Relaxed structures: amorphous Sn42Ga33Zn25 oxide

A learned potential made each cell by melting and quenching, and DFT then relaxed it at 0 K.

A cell of the glass, with its volume free (Ga12O60Sn16Zn10), relaxed in r2SCAN+rVV10:
98
Lattice="10.6361 0 0 0 10.6361 0 0 0 10.6361" pbc="T T T"
Sn 10.44 0.322 0.064
Sn 7.946 4.542 0.192
Sn 5.088 6.601 0.338
Zn 1.851 8.377 0.258
Zn 4.894 3.334 0.398
O 6.842 0.227 0.538
O 1.254 1.598 0.838
O 6.765 3.163 0.998
Ga 5.074 10.502 0.956
O 4.37 5 1.217
O 4.356 1.608 1.26
O 7.481 5.95 1.548
Ga 7.61 1.598 1.551
O 9.337 4.13 1.623
O 0.618 7.266 1.562
O 2.943 9.335 1.6
O 8.338 8.543 1.809
O 0.206 10.036 1.798
Zn 0.071 2.799 1.972
Zn 1.915 0.255 2.306
O 1.751 4.097 2.317
O 5.167 7.376 2.278
Ga 10.053 8.511 2.319
O 9.096 1.397 2.609
Zn 7.046 7.526 2.751
O 5.092 10.102 2.792
Sn 1.136 5.878 2.853
Ga 8.204 4.799 2.992
Ga 4.651 1.851 3.096
Zn 4.661 5.399 3.076
Sn 3.734 8.568 3.265
O 6.508 1.539 3.369
O 2.871 1.38 3.517
O 2.895 6.707 3.507
O 6.48 4.871 3.729
O 9.747 5.817 3.758
O 0.225 2.836 4.076
O 4.272 3.522 4.053
Sn 2.209 3.128 4.167
O 10.331 8.315 4.153
Ga 5.999 10.364 4.418
Sn 8.548 1.52 4.492
O 8.489 3.596 4.519
O 2.408 9.554 4.496
O 7.427 7.342 4.688
O 1.474 5.041 4.826
O 5.039 8.706 4.874
O 7.715 10.353 5.052
Ga 9.16 7.284 5.198
Sn 10.209 4.416 5.272
O 10.181 0.56 5.412
Sn 5.928 4.119 5.485
O 4.797 5.886 5.485
O 4.887 0.631 5.602
Zn 2.853 6.198 5.593
Sn 0.731 9.264 5.579
Ga 5.883 7.362 5.759
O 7.099 2.278 6.116
O 1.986 2.687 6.161
Zn 3.37 10.221 6.341
O 1.659 7.573 6.379
O 9.756 6.047 6.477
O 9.607 8.596 6.693
O 4.798 3.314 6.942
O 10.02 3.259 6.851
Zn 8.348 10.089 6.922
Sn 0.419 1.49 7.027
O 7.233 4.797 6.951
O 1.467 10.402 7.009
Sn 5.556 1.417 7.34
O 6.281 7.561 7.527
O 2.763 5.352 7.571
O 3.861 8.698 7.627
Sn 8.214 3.081 7.748
Sn 2.952 3.356 7.826
O 3.65 1.116 7.883
O 9.073 1.111 7.865
Ga 10.015 7.232 8.017
O 6.594 10.31 8.062
Sn 2.559 7.267 8.212
Ga 7.152 6.114 8.289
O 1.334 2.19 8.678
Ga 5.325 9.013 8.734
O 6.739 2.169 8.849
O 8.834 4.351 9.12
O 8.557 7.016 9.104
O 0.813 7.433 9.118
Ga 7.762 0.602 9.512
O 3.585 2.98 9.693
O 9.053 9.801 9.73
Sn 2.772 1.073 9.817
O 6.254 5.382 9.759
O 1.463 10.137 9.858
O 4.322 10.293 9.944
O 3.382 7.24 10.068
O 6.075 8.222 10.268
Zn 8.063 8.319 10.535
O 8.954 1.685 10.621

A cell of the glass, with its volume free (Ga12O60Sn16Zn10), relaxed in r2SCAN+rVV10:
98
Lattice="10.5417 0 0 0 10.5417 0 0 0 10.5417" pbc="T T T"
O 1.883 10.507 0.153
O 5.762 3.24 0.299
O 5.487 0.251 0.527
O 7.316 8.432 0.491
O 3.333 5.345 0.643
O 10.339 1.298 0.754
O 8.91 3.589 0.88
O 1.318 7.35 0.898
O 6.801 5.231 1.049
Ga 4.933 4.817 1.332
Sn 7.479 10.328 1.329
O 3.533 1.713 1.352
O 1.201 3.68 1.447
Sn 3.224 7.338 1.423
Sn 1.571 1.574 1.515
O 9.439 6.471 1.688
Zn 7.44 6.911 1.794
Zn 10.381 8.185 1.87
Sn 7.216 3.309 1.961
Sn 10.064 4.68 2.151
O 4.968 6.576 2.217
O 9.25 9.805 2.245
Sn 4.414 10.505 2.232
O 3.136 9.063 2.457
O 7.319 1.432 2.625
O 6.145 9.577 2.739
O 5.376 3.753 2.867
O 8.462 4.093 3.344
O 1.276 0.749 3.388
O 7.722 7.278 3.65
O 2.791 5.774 3.662
O 4.252 1.084 3.891
O 0.123 5.26 4.024
Ga 4.537 6.129 3.967
O 0.272 8.481 4.047
Sn 9.994 10.346 4.036
O 2.683 3.119 4.382
Zn 9.484 6.937 4.382
Sn 6.59 8.695 4.494
O 4.757 7.828 4.567
Zn 7.621 1.31 4.679
Sn 4.764 3.082 4.696
O 9.655 1.732 4.825
O 8.115 9.948 4.895
Sn 2.528 1.092 5.004
Zn 9.244 3.883 5.074
Sn 1.808 4.869 5.153
O 5.274 5.048 5.258
O 6.526 2.61 5.487
O 2.577 9.713 5.782
O 5.473 9.956 5.795
O 2.389 7.007 6.164
O 6.98 7.626 6.208
O 10.332 10.061 6.157
O 4.035 1.882 6.324
O 9.902 7.249 6.339
Sn 0.984 8.436 6.27
Sn 4.098 8.415 6.328
O 0.186 4.206 6.387
O 1.436 1.718 6.635
O 8.154 4.751 6.582
Zn 8.589 8.725 6.616
Ga 10.166 1.295 6.767
O 2.869 4.3 6.79
Sn 6.398 5.862 6.891
O 8.299 1.522 7.03
Ga 4.972 0.475 7.276
Ga 7.122 3.003 7.305
O 4.674 6.8 7.491
Ga 2.765 2.621 7.671
Zn 3.057 5.884 7.84
O 5.876 4.236 7.979
Sn 9.817 4.876 8.032
O 4.572 9.309 8.079
O 1.391 8.693 8.332
O 7.946 9.296 8.321
O 6.133 1.447 8.386
Ga 7.885 0.55 8.601
O 3.519 0.958 8.601
O 10.045 0.985 8.697
O 8.357 3.559 8.84
O 6.953 6.643 8.908
O 1.638 5.868 9.062
O 9.63 6.543 9.111
Zn 5.421 7.814 9.223
O 0.345 3.667 9.343
Zn 2.983 9.587 9.318
O 3.151 3.267 9.416
Ga 8.329 7.898 9.537
Ga 0.746 7.43 9.617
Zn 6.913 4.716 9.683
Ga 9.515 2.485 10.028
Ga 0.18 10.412 10.017
Sn 4.612 1.838 10.054
Ga 1.92 4.416 10.259
O 3.932 8.138 10.314
O 9.964 8.766 10.269
O 8.021 1.035 10.371

A cell of the glass, with its volume free (Ga12O59Sn16Zn9), relaxed in r2SCAN+rVV10:
96
Lattice="10.5056 0 0 0 10.5056 0 0 0 10.5056" pbc="T T T"
Ga 10.256 4.112 0.04
O 5.774 1.617 0.346
O 4.311 9.335 0.277
O 4.048 6.702 0.444
Sn 8.475 8.253 0.362
Ga 2.209 2.806 0.541
O 1.471 8.31 0.515
O 8.575 1.514 0.685
Sn 7.241 2.961 1.091
O 9.894 9.896 1.075
Sn 4.253 0.665 1.257
Zn 4.613 5.031 1.253
O 6.682 8.454 1.303
O 8.943 4.139 1.433
Sn 3.153 8.21 1.579
O 1.063 3.949 1.668
O 9.453 7.355 1.844
Ga 0.392 8.547 2.085
O 5.914 4.04 2.155
O 2.757 10.127 2.242
Ga 9.023 0.662 2.305
O 3.004 2.114 2.264
Zn 1.665 5.607 2.329
O 5.597 0.322 2.749
O 0.011 1.708 2.855
O 3.544 5.339 2.941
O 1.762 7.462 2.875
O 7.811 2.158 3.013
O 4.471 7.96 3.105
Sn 9.892 3.698 3.198
Sn 6.249 8.923 3.264
O 8.141 9.889 3.43
Sn 1.673 0.74 3.545
Zn 3.681 3.444 3.459
Zn 8.682 6.685 3.484
O 0.331 9.712 3.623
O 0.241 5.493 3.682
Zn 6.386 4.517 3.978
O 8.268 4.822 4.065
O 6.986 7.339 4.194
Ga 3.922 6.643 4.34
Sn 6.57 1.288 4.367
O 5.332 2.82 4.713
Ga 0.725 6.666 5.036
O 9.708 7.681 5.012
O 10.394 3.21 5.098
O 2.67 3.742 5.079
O 2.683 0.902 5.177
O 5.086 5.38 5.221
Sn 9.333 9.647 5.175
O 5.912 10.09 5.157
O 8.24 0.98 5.474
O 2.456 6.992 5.45
Zn 8.862 5.089 5.904
Zn 6.268 6.827 5.988
O 4.733 7.966 5.955
O 0.157 0.333 6.119
Sn 4.24 3.738 6.334
Ga 1.315 4.014 6.325
O 0.183 5.534 6.514
Sn 9.519 2.089 6.568
O 8.11 3.519 6.742
Ga 5.085 9.779 6.803
O 8.312 9.204 6.903
Sn 1.997 0.8 7.128
Ga 3.214 7.734 7.055
O 7.629 6.135 7.168
O 3.266 9.667 7.335
O 0.852 2.541 7.392
O 2.78 4.744 7.424
O 3.592 2.099 7.493
O 5.869 0.875 7.817
O 5.558 3.879 7.777
Ga 7.477 0.004 8.099
Ga 8.033 7.735 8.058
O 1.826 7.236 8.21
O 6.167 8.863 8.181
O 8.775 1.392 8.299
Ga 7.501 4.352 8.312
Zn 10.479 6.029 8.45
O 4.385 6.854 8.431
O 0.918 10.488 8.767
Sn 4.952 2.361 9.08
O 9.21 4.628 9.077
O 9.646 7.703 9.128
Sn 2.902 5.672 9.203
Zn 0.998 8.641 9.206
O 7.225 7.035 9.723
O 8.257 9.844 9.651
Sn 9.894 0.743 9.856
O 6.663 3.714 9.85
Sn 5.429 7.924 9.857
O 1.09 5.354 9.961
O 3.284 1.468 10.164
O 0.53 2.389 10.257
O 3.6 4.036 10.298

A cell of the glass, with its volume free (Ga12O60Sn16Zn10), relaxed in r2SCAN+rVV10:
98
Lattice="10.6015 0 0 0 10.6015 0 0 0 10.6015" pbc="T T T"
O 0.747 0.622 0.003
O 0.889 6.137 0.092
O 9.832 8.489 0.102
O 10.264 3.67 0.322
O 8.896 0.166 0.454
O 3.488 0.872 0.579
O 8.075 6.105 0.556
O 7.65 2.407 0.736
Ga 7.114 0.514 1.138
Ga 0.029 9.912 1.104
Sn 4.185 2.658 1.159
O 2.5 3.831 1.169
O 3.407 6.529 1.196
Zn 3.432 9.696 1.317
Ga 7.835 7.811 1.395
O 1.608 8.882 1.412
Zn 9.435 5.039 1.493
Zn 5.342 5.913 1.46
Sn 1.589 6.952 1.834
O 5.476 4.069 1.882
O 5.731 1.38 2.145
O 7.4 9.575 2.204
O 0.595 5.414 2.626
O 6.352 7.142 2.578
O 9.119 7.26 2.649
Sn 6.974 3.009 2.725
O 10.214 10.019 2.931
O 8.214 4.546 3.036
O 3.535 2.469 3.1
Zn 2.011 3.649 3.106
O 3.978 9.646 3.12
O 8.54 1.674 3.427
Zn 5.627 8.7 3.687
Sn 4.312 0.841 3.93
Sn 7.793 6.413 3.934
O 1.596 7.597 3.855
Sn 8.337 10.151 4.045
Sn 1.059 9.668 4.335
O 2.078 0.722 4.41
Ga 0.385 5.868 4.432
O 6.251 10.528 4.448
O 6.112 2.693 4.564
O 1.261 4.217 4.788
O 7.67 8.344 4.86
Ga 9.068 2.323 5.091
O 9.324 6.065 5.146
O 6.378 5.574 5.164
O 4.676 7.903 5.191
Ga 2.865 7.449 5.295
O 10.026 9.764 5.467
O 4.284 0.839 5.91
O 8.157 0.775 5.937
O 3.433 5.824 5.96
O 2.15 8.974 6.007
O 10.6 2.026 6.092
O 8.446 3.7 6.134
Sn 6.457 3.771 6.167
O 0.988 6.45 6.228
Ga 6.132 0.618 6.256
Zn 2.333 1.41 6.28
Sn 5.249 6.59 6.59
Sn 1.901 4.678 6.674
O 3.116 3.127 6.841
Zn 7.78 8.6 6.786
Zn 9.749 6.412 6.909
Sn 9.886 0.471 7.156
O 6.227 2.155 7.44
O 6.338 9.775 7.408
O 5.307 4.715 7.51
O 7.029 6.926 7.489
O 1.243 0.31 7.783
Ga 2.325 9.327 7.784
Zn 9.401 3.586 7.885
O 4.36 7.809 8.045
O 9.147 9.416 8.014
O 0.502 4.397 8.145
Ga 4.008 3.578 8.46
O 3.566 10.441 8.623
O 8.98 1.757 8.65
O 9.347 6.655 8.664
O 7.745 4.217 8.831
O 2.93 5.176 8.946
O 1.821 7.975 8.97
Sn 5.348 9.5 9.09
Sn 6.974 2.402 9.347
O 2.433 2.666 9.3
Sn 7.353 6.16 9.331
Ga 0.157 7.383 9.556
Ga 2.333 0.885 9.695
Ga 8.542 9.521 9.724
Sn 3.65 6.923 9.764
O 6.485 0.409 9.929
O 5.073 2.965 9.867
O 7.119 8.374 10.049
Sn 1.383 4.204 10.088
O 5.466 6.041 10.079
Zn 9.768 1.883 10.577
O 4.377 8.661 10.598
